Relaxed structures from a DFT study of Mo on Al's site in YAl3N4 (Cm)

They can include metastable forms and reference structures, such as a clean host or a free molecule. Learned potentials proposed many of the starting structures, and made any amorphous part.

A periodic cell (26 Al, 1 Mo, 36 N and 9 Y atoms, charge -3), relaxed in DD-RSH-CAM:
72
Lattice="0 -9.8123 0 9.1326 0 5.0285 -8.6343 -4.9061 5.0669" pbc="T T T"
N 0.143 -4.905 1.217
N 0.136 -8.202 1.274
N 0.134 -1.608 1.271
N 2.829 -9.81 1.63
Al 1.815 -4.905 2.026
Al 1.823 -8.206 2.058
Al 1.822 -1.603 2.057
Al -1.349 -4.908 2.332
Al -1.352 -8.195 2.367
Al -1.352 -1.621 2.366
Al 4.512 -6.533 2.484
Al 4.517 -9.816 2.57
N -1.248 -6.54 3.262
N -1.247 -3.275 3.262
N -1.234 -9.814 3.414
N 4.629 -8.139 3.526
N 4.595 -4.907 3.512
N 4.626 -1.679 3.527
N -4.654 -9.813 3.936
N 7.114 -9.811 3.926
N 1.263 -8.191 3.892
N 1.234 -4.904 3.869
N 1.262 -1.617 3.891
N -4.425 -13.005 4.043
N -4.428 -6.621 4.041
Al 0.331 -6.575 4.3
Al 0.332 -3.235 4.3
Al 0.375 -9.811 4.417
Al 6.276 -8.182 4.446
Al 6.275 -1.629 4.444
Al -5.462 -11.478 4.489
Al -5.462 -8.149 4.489
Al 6.252 -4.905 4.458
Al -5.147 -4.907 4.783
Y -2.761 -9.819 5.014
Y 3.121 -11.508 5.119
Y 3.122 -8.124 5.118
Y 3.085 -4.909 5.148
Y -2.462 -6.541 5.168
Y -2.458 -3.277 5.171
N -0.2 -12.896 6.13
N -0.203 -6.734 6.128
N -2.679 -11.373 6.436
N 3.344 -9.816 6.361
N -2.68 -8.26 6.433
N -2.871 -4.911 6.367
N -5.85 -11.453 6.528
N 0.092 -9.814 6.522
N -5.853 -8.169 6.527
N 6.01 -8.196 6.481
N 3.398 -6.517 6.483
N 6.026 -4.907 6.469
N 3.398 -3.302 6.484
N 6.011 -1.617 6.479
Al -0.931 -11.399 7.087
Al 5.05 -9.813 7.095
Al -0.933 -8.228 7.086
Mo -0.412 -4.909 7.117
Al 5.119 -6.544 7.193
Al 5.12 -3.271 7.194
Al 1.928 -9.817 7.545
Al -4.123 -8.19 7.549
Al 2.003 -6.304 7.717
Al 2 -3.518 7.714
N 2.068 -11.477 8.488
N 2.068 -8.156 8.486
N 2.458 -4.91 8.893
N -1.467 -11.437 8.986
N -1.468 -8.186 8.985
Y 0.539 -4.902 9.926
Y 0.501 -11.488 10.007
Y 0.501 -8.135 10.004

A periodic cell (26 Al, 1 Mo, 36 N and 9 Y atoms, charge -3, net moment 2 μB), relaxed in DD-RSH-CAM:
72
Lattice="0 -9.8123 0 9.1326 0 5.0285 -8.6343 -4.9061 5.0669" pbc="T T T"
N 0.146 -4.823 1.218
N 0.142 -8.207 1.278
N 0.133 -1.602 1.26
N 2.827 -9.812 1.562
Al 1.817 -4.868 2.033
Al 1.834 -8.21 2.051
Al 1.817 -1.606 2.053
Al -1.359 -8.188 2.358
Al -1.329 -4.854 2.353
Al -1.322 -1.613 2.401
Al 4.504 -3.316 2.492
Al 4.538 -0.028 2.53
N -1.273 -6.516 3.21
N -1.22 -9.789 3.423
N -1.19 -3.245 3.368
N 4.631 -8.167 3.503
N 4.594 -4.947 3.527
N 4.636 -1.69 3.504
N 1.271 -11.411 3.904
N 1.291 -8.178 3.884
N 1.245 -4.907 3.871
N -4.632 -9.81 3.956
N 7.093 -9.8 4.022
N -4.545 -6.545 4.023
N 7.199 -6.54 3.98
N -4.408 -12.992 4.061
Al 0.302 -6.575 4.254
Al 0.383 -9.779 4.436
Al 0.399 -3.239 4.408
Al 6.278 -1.628 4.445
Al -5.476 -11.466 4.482
Al -5.461 -8.152 4.506
Al 6.278 -8.19 4.462
Al 6.251 -4.922 4.486
Al -5.272 -4.842 4.68
Y -2.734 -9.93 5.025
Y 3.144 -11.463 5.083
Y 3.143 -8.111 5.109
Y -2.551 -6.628 5.096
Y 3.078 -4.906 5.149
Y -2.46 -3.344 5.197
N -0.371 -6.896 5.97
N 0.169 -12.89 6.405
N 3.35 -9.796 6.366
N -2.746 -8.344 6.399
N -2.795 -5.011 6.38
N 3.401 -3.256 6.442
N -2.594 -11.467 6.488
N -5.847 -11.442 6.512
N 0.093 -9.817 6.548
N -5.846 -8.16 6.545
N 6.001 -8.182 6.505
N 3.436 -6.511 6.47
N 6.032 -4.867 6.499
N 6.021 -1.619 6.516
Mo -0.465 -5.25 7.019
Al 5.054 -9.8 7.114
Al -1.007 -8.281 7.079
Al -0.853 -11.435 7.16
Al 5.128 -6.523 7.192
Al 5.106 -3.245 7.192
Al 1.919 -9.782 7.539
Al 1.894 -3.311 7.529
Al -4.095 -11.459 7.554
Al 2.027 -6.287 7.699
N 2.039 -11.43 8.493
N 2.103 -8.151 8.501
N 2.317 -4.717 8.755
N -1.515 -8.216 8.982
Y 0.475 -8.097 9.937
Y 0.491 -4.903 9.938
Y 0.521 -11.442 10.08

A periodic cell (26 Al, 1 Mo, 36 N and 9 Y atoms, charge -2, net moment 3 μB), relaxed in DD-RSH-CAM:
72
Lattice="0 -9.8123 0 9.1326 0 5.0285 -8.6343 -4.9061 5.0669" pbc="T T T"
N 0.122 -8.228 1.26
N 0.181 -4.908 1.317
N 0.12 -1.589 1.259
Al 1.797 -8.2 2.068
Al 1.881 -4.907 2.072
Al 1.797 -1.612 2.067
Al -1.333 -8.194 2.413
Al -1.304 -4.908 2.433
Al -1.334 -1.619 2.412
Al 4.445 -9.812 2.58
N -1.204 -6.569 3.349
N -1.207 -3.245 3.349
N -1.244 -9.812 3.436
N 4.733 -4.906 3.403
N 4.601 -8.124 3.534
N 4.601 -1.687 3.534
N 1.23 -8.177 3.902
N 1.368 -4.905 3.923
N 1.228 -1.634 3.899
N -4.602 -9.813 3.997
N -4.574 -6.541 4.015
N -4.576 -3.275 4.013
N 7 -9.815 4.134
Al 0.374 -9.812 4.413
Al 6.333 -4.908 4.444
Al -5.474 -11.46 4.513
Al -5.475 -8.167 4.514
Al 6.239 -8.179 4.524
Al 0.357 -6.474 4.472
Al 0.356 -3.34 4.471
Al 6.239 -1.636 4.525
Al -5.459 -4.908 4.556
Y 3.267 -4.91 5.044
Y 3.072 -11.48 5.1
Y -2.687 -9.812 5.084
Y 3.078 -8.152 5.101
Y -2.607 -6.457 5.071
Y -2.607 -3.352 5.068
N -2.544 -11.488 6.402
N 3.352 -9.817 6.393
N -2.545 -8.135 6.401
N 3.415 -6.521 6.41
N 3.417 -3.298 6.409
N 0.315 -12.889 6.464
N -5.812 -11.463 6.52
N 0.112 -9.813 6.547
N -5.813 -8.165 6.52
N 0.315 -6.738 6.467
N -2.823 -4.902 6.527
N 6.049 -4.909 6.495
N 5.999 -8.167 6.559
N -5.869 -4.907 6.588
N 6.002 -1.647 6.558
Mo -0.832 -4.903 6.939
Al -0.823 -11.445 7.141
Al 5.057 -9.814 7.139
Al -0.824 -8.181 7.141
Al 5.094 -6.54 7.171
Al 5.096 -3.276 7.17
Al -4.039 -11.472 7.518
Al 1.911 -9.815 7.543
Al -4.04 -8.152 7.519
Al 1.949 -6.54 7.529
Al 1.951 -3.275 7.53
N 2.055 -11.445 8.526
N 2.055 -8.183 8.524
N 2.107 -4.908 8.525
N -1.429 -11.462 9.025
N -1.429 -8.165 9.025
Y 0.41 -4.907 9.931
Y 0.512 -11.456 10.084
Y 0.512 -8.173 10.083

A periodic cell (26 Al, 1 Mo, 36 N and 9 Y atoms, net moment 3 μB), relaxed in DD-RSH-CAM:
72
Lattice="0 -9.8123 0 9.1326 0 5.0285 -8.6343 -4.9061 5.0669" pbc="T T T"
N 0.134 -8.174 1.32
N 0.152 -4.909 1.325
N 0.134 -1.645 1.322
Al 1.842 -8.181 2.061
Al 1.858 -4.908 2.069
Al 1.842 -1.635 2.061
Al -1.319 -4.908 2.444
Al 4.535 -9.814 2.513
Al -1.335 -8.171 2.45
Al -1.335 -1.645 2.452
N -1.222 -9.814 3.429
N -1.216 -6.541 3.441
N 4.722 -4.908 3.414
N -1.218 -3.276 3.442
N 4.662 -8.154 3.461
N 4.661 -1.66 3.463
N 1.291 -8.194 3.906
N 1.313 -4.908 3.931
N 1.289 -1.621 3.906
N -4.62 -9.813 3.976
N -4.63 -6.525 3.987
N -4.63 -3.291 3.987
N 7.074 -9.814 4.098
Al 0.397 -9.814 4.419
Al 0.417 -6.555 4.423
Al 6.329 -4.908 4.441
Al 0.417 -3.263 4.424
Al -5.506 -11.449 4.487
Al -5.507 -8.179 4.487
Al 6.27 -8.16 4.501
Al -5.551 -4.909 4.477
Al 6.27 -1.656 4.502
Y -2.696 -9.815 5.047
Y 9.078 -9.817 5.035
Y 3.23 -4.91 5.029
Y 3.165 -11.465 5.058
Y 3.168 -8.17 5.058
Y -2.692 -6.52 5.072
Y -2.693 -3.296 5.073
N 0.231 -12.95 6.41
N -2.56 -11.466 6.383
N 3.362 -9.817 6.377
N -2.561 -8.163 6.382
N 0.23 -6.679 6.409
N 3.393 -6.532 6.381
N 3.394 -3.288 6.381
N -5.815 -11.451 6.512
N 0.113 -9.814 6.508
N -5.815 -8.178 6.512
N 6.015 -8.161 6.536
N -5.828 -4.909 6.517
N -2.608 -4.909 6.5
N 6.043 -4.909 6.502
N 6.017 -1.655 6.536
Al -0.846 -11.426 7.119
Al 5.061 -9.814 7.132
Al -0.847 -8.201 7.119
Al 5.076 -6.536 7.14
Al 5.077 -3.28 7.14
Mo -0.737 -4.908 7.156
Al -4.043 -11.452 7.505
Al 1.899 -9.815 7.502
Al -4.043 -8.175 7.506
Al 1.926 -6.575 7.483
Al 1.928 -3.241 7.484
N 1.929 -4.908 8.445
N 2.021 -11.444 8.492
N 2.02 -8.185 8.491
N -1.423 -11.458 9.001
N -1.424 -8.17 9.001
Y 0.504 -11.446 10.08
Y 0.504 -8.183 10.079

A periodic cell (27 Al, 36 N and 9 Y atoms), relaxed in DD-RSH-CAM:
72
Lattice="0 -9.8123 0 9.1326 0 5.0285 -8.6343 -4.9061 5.0669" pbc="T T T"
N 0.198 -8.216 1.247
N 0.198 -1.597 1.248
N 0.214 -4.906 1.267
N 2.815 -9.812 1.609
Al 1.836 -8.175 2.118
Al 1.843 -4.905 2.132
Al 1.837 -1.636 2.118
Al -1.257 -8.215 2.387
Al -1.248 -4.907 2.383
Al -1.257 -1.599 2.387
Al 4.532 -9.813 2.541
Al 4.551 -6.523 2.534
Al 4.552 -3.29 2.534
N -1.256 -6.558 3.301
N -1.256 -3.256 3.301
N -1.139 -9.813 3.407
N 4.674 -8.174 3.515
N 4.675 -1.64 3.516
N 4.637 -4.907 3.566
N -4.629 -13.037 4.019
N -4.498 -9.812 4.026
N 1.277 -8.154 3.962
N -4.628 -6.588 4.018
N 1.23 -4.904 3.955
N 1.276 -1.655 3.963
Al 6.331 -8.191 4.425
Al 0.306 -6.537 4.43
Al 6.326 -4.905 4.434
Al 0.305 -3.272 4.431
Al 6.331 -1.618 4.425
Al 0.428 -9.811 4.465
Al -5.393 -11.338 4.69
Al -5.392 -8.286 4.69
Al -5.3 -4.906 4.82
Y -2.6 -13.028 5.085
Y 3.181 -11.479 5.113
Y -2.584 -9.814 5.064
Y 3.182 -8.148 5.112
Y -2.599 -6.598 5.085
Y 3.113 -4.908 5.159
N -0.35 -6.532 6.228
N -0.35 -3.277 6.229
N -2.838 -4.908 6.32
N -2.688 -11.391 6.437
N 3.419 -9.814 6.407
N -2.687 -8.236 6.437
N 3.626 -6.532 6.414
N 3.626 -3.284 6.414
N 0.114 -9.811 6.543
N 6.135 -8.226 6.467
N 6.189 -4.906 6.45
N 6.134 -1.586 6.468
N -5.811 -11.433 6.614
N -5.812 -8.19 6.614
Al -1.038 -4.905 6.992
Al -0.933 -11.48 7.097
Al 5.137 -9.813 7.13
Al -0.932 -8.142 7.097
Al 5.357 -6.553 7.058
Al 5.357 -3.26 7.057
Al 1.985 -9.814 7.563
Al 2.83 -6.556 8.013
Al 2.83 -3.259 8.013
N 2.194 -11.419 8.593
N 2.195 -8.209 8.593
N 2.322 -4.908 8.679
N -1.432 -4.904 8.903
N -1.416 -11.458 8.982
N -1.415 -8.162 8.981
Y 0.549 -4.907 9.939
Y 0.538 -11.454 10.037
Y 0.538 -8.171 10.036
